Relaxed crystal structures

Ba6IrPd2 (Pnnm), relaxed in r2SCAN:
{"group": "Pnnm", "cell": {"a": 7.551, "b": 7.899, "c": 13.333}, "sites": [["Ba", "4g", 0.2151, 0.322, 0], ["Ba", "8h", 0.2326, 0.8366, 0.1616], ["Ir", "2a", 0, 0, 0], ["Pd", "4f", 0, 0.5, 0.1798]]}

Ba4Ir3O10 (P21/c), relaxed in r2SCAN:
{"group": "P2_1/c", "cell": {"a": 7.273, "b": 13.118, "c": 5.786, "beta": 112.56}, "sites": [["Ba", "4e", 0.0834, 0.1373, 0.5355], ["Ba", "4e", 0.4843, 0.1104, 0.2381], ["Ir", "2a", 0, 0, 0], ["Ir", "4e", 0.2411, 0.6499, 0.6332], ["O", "4e", 0.0743, 0.151, 0.0224], ["O", "4e", 0.2224, 0.5256, 0.8393], ["O", "4e", 0.2114, 0.5416, 0.3661], ["O", "4e", 0.2364, 0.7272, 0.9319], ["O", "4e", 0.4697, 0.1493, 0.7297]]}

Ba3Ir2O7 (I4/mmm), relaxed in r2SCAN:
{"group": "I4/mmm", "cell": {"a": 4.013, "c": 21.476}, "sites": [["Ba", "2a", 0, 0, 0], ["Ba", "4e", 0, 0, 0.1843], ["Ir", "4e", 0, 0, 0.4038], ["O", "2b", 0, 0, 0.5], ["O", "4e", 0, 0, 0.3096], ["O", "8g", 0, 0.5, 0.096]]}

Ba3TiIrO7 (Cmcm), relaxed in r2SCAN:
{"group": "Cmcm", "cell": {"a": 5.678, "b": 21.3, "c": 5.678}, "sites": [["Ba", "4c", 0, 0.75, 0.25], ["Ba", "4c", 0, 0.5666, 0.25], ["Ba", "4c", 0, 0.9331, 0.25], ["Ir", "4c", 0, 0.344, 0.25], ["Ti", "4c", 0, 0.1539, 0.25], ["O", "4c", 0, 0.2496, 0.25], ["O", "4c", 0, 0.439, 0.25], ["O", "4c", 0, 0.0635, 0.25], ["O", "16h", 0.253, 0.3446, 0.997]]}

BaPd2O4 (I41/a), relaxed in r2SCAN:
{"group": "I4_1/a", "origin": 2, "cell": {"a": 6.293, "c": 10.314}, "sites": [["Ba", "4a", 0, 0.25, 0.125], ["Pd", "8d", 0, 0, 0.5], ["O", "16f", 0.148, 0.0128, 0.3313]]}
